Relaxed crystal structures

Mg2RuH4 (Cmcm), relaxed in r2SCAN+rVV10:
{"group": "Cmcm", "cell": {"a": 6.935, "b": 8.349, "c": 4.776}, "sites": [["Ru", "4c", 0, 0.1319, 0.25], ["Mg", "8g", 0.2891, 0.3591, 0.25], ["H", "8g", 0.2419, 0.1123, 0.25], ["H", "8f", 0, 0.2784, 0.4854]]}

Mg2FeH4 (Cmcm), relaxed in r2SCAN+rVV10:
{"group": "Cmcm", "cell": {"a": 6.629, "b": 8.141, "c": 4.616}, "sites": [["Fe", "4c", 0, 0.1319, 0.25], ["Mg", "8g", 0.286, 0.3612, 0.25], ["H", "8g", 0.2356, 0.1123, 0.25], ["H", "8f", 0, 0.2716, 0.4807]]}

Mg2RhH5 (P4/nmm), relaxed in r2SCAN+rVV10:
{"group": "P4/nmm", "origin": 2, "cell": {"a": 4.557, "c": 6.805}, "sites": [["Mg", "2a", 0.75, 0.25, 0], ["Mg", "2b", 0.75, 0.25, 0.5], ["Rh", "2c", 0.25, 0.25, 0.2554], ["H", "2c", 0.25, 0.25, 0.5036], ["H", "8j", 0.5029, 0.5029, 0.2289]]}

Mg2RhH5 (I4mm), relaxed in r2SCAN+rVV10:
{"group": "I4mm", "cell": {"a": 4.551, "c": 6.852}, "sites": [["Rh", "2a", 0, 0, 0], ["Mg", "4b", 0, 0.5, 0.247], ["H", "2a", 0, 0, 0.2441], ["H", "8c", 0.2533, 0.2533, 0.9812]]}

Mg2IrH5 (Cmcm), relaxed in r2SCAN+rVV10:
{"group": "Cmcm", "cell": {"a": 6.453, "b": 6.947, "c": 6.392}, "sites": [["Ir", "4c", 0, 0.2575, 0.25], ["Mg", "8e", 0.2364, 0, 0], ["H", "4c", 0, 0.4982, 0.25], ["H", "8g", 0.2551, 0.2435, 0.25], ["H", "8f", 0, 0.2469, 0.5078]]}

Mg2CoH5 (I4mm), relaxed in r2SCAN+rVV10:
{"group": "I4mm", "cell": {"a": 4.4, "c": 6.555}, "sites": [["Co", "2a", 0, 0, 0], ["Mg", "4b", 0, 0.5, 0.2409], ["H", "2a", 0, 0, 0.2336], ["H", "8c", 0.2418, 0.2418, 0.9784]]}
